Relaxed crystal structures

CaCu2SnO4 (C2/m), relaxed in r2SCAN:
{"group": "C2/m", "cell": {"a": 11.654, "b": 3.31, "c": 5.982, "beta": 100}, "sites": [["Ca", "2a", 0, 0, 0], ["Sn", "2d", 0, 0.5, 0.5], ["Cu", "4i", 0.253, 0, 0.6966], ["O", "4i", 0.0936, 0, 0.6693], ["O", "4i", 0.5884, 0, 0.2365]]}

Cu2BeSiO4 (Pc), relaxed in r2SCAN:
{"group": "Pn", "cell": {"a": 6.248, "b": 4.925, "c": 5.02, "beta": 89.85}, "sites": [["Si", "2a", 0, 0.1782, 0], ["Be", "2a", 0.2526, 0.6769, 0.0004], ["Cu", "2a", 0.5258, 0.1953, 0.0222], ["Cu", "2a", 0.7222, 0.6893, 0.0182], ["O", "2a", 0.9516, 0.2133, 0.3186], ["O", "2a", 0.3003, 0.7074, 0.322], ["O", "2a", 0.0362, 0.8555, 0.9321], ["O", "2a", 0.2168, 0.3534, 0.9287]]}

Ag2BeSiO4 (I-4), relaxed in PBEsol:
{"group": "I-4", "cell": {"a": 4.823, "c": 7.557}, "sites": [["Si", "2a", 0, 0, 0], ["Be", "2d", 0, 0.5, 0.75], ["Ag", "2b", 0, 0, 0.5], ["Ag", "2c", 0, 0.5, 0.25], ["O", "8g", 0.2503, 0.123, 0.1253]]}

Ag2BeSiO4 (C2221), relaxed in r2SCAN:
{"group": "C222_1", "cell": {"a": 7.303, "b": 7.288, "c": 6.814}, "sites": [["Si", "4a", 0.2967, 0, 0], ["Be", "4b", 0, 0.7948, 0.25], ["Ag", "4a", 0.7322, 0, 0], ["Ag", "4b", 0, 0.2232, 0.25], ["O", "8c", 0.1692, 0.933, 0.1832], ["O", "8c", 0.5705, 0.17, 0.4335]]}

Ag2BeSiO4 (P1), relaxed in r2SCAN:
{"group": "P1", "cell": {"a": 6.839, "b": 5.118, "c": 8.71, "alpha": 74.42, "beta": 66.93, "gamma": 90.05}, "sites": [["Si", "1a", 0, 0, 0], ["Si", "1a", 0.3333, 0.3057, 0.3334], ["Si", "1a", 0.6665, 0.7493, 0.6666], ["Be", "1a", 0.2509, 0.5006, -0.0006], ["Be", "1a", 0.5849, 0.8061, 0.3331], ["Be", "1a", 0.9176, 0.2483, 0.6666], ["Ag", "1a", 0.4985, -0.0009, 0.0031], ["Ag", "1a", 0.7498, 0.498, 0.0007], ["Ag", "1a", 0.8378, 0.3201, 0.3274], ["Ag", "1a", 0.0842, 0.8122, 0.3297], ["Ag", "1a", 0.1697, 0.7327, 0.6647], ["Ag", "1a", 0.4171, 0.2413, 0.6652], ["O", "1a", 0.8324, 0.938, 0.2044], ["O", "1a", 0.2144, 0.438, 0.2052], ["O", "1a", 0.0852, 0.7153, 0.9623], ["O", "1a", 0.2028, 0.2139, 0.962], ["O", "1a", 0.1666, 0.2411, 0.5376], ["O", "1a", 0.5474, 0.7355, 0.5387], ["O", "1a", 0.4183, 0.0207, 0.2954], ["O", "1a", 0.5377, 0.52, 0.2931], ["O", "1a", 0.4993, 0.6294, 0.8711], ["O", "1a", 0.8797, 0.1305, 0.8728], ["O", "1a", 0.752, 0.0692, 0.6281], ["O", "1a", 0.87, 0.5711, 0.6284]]}
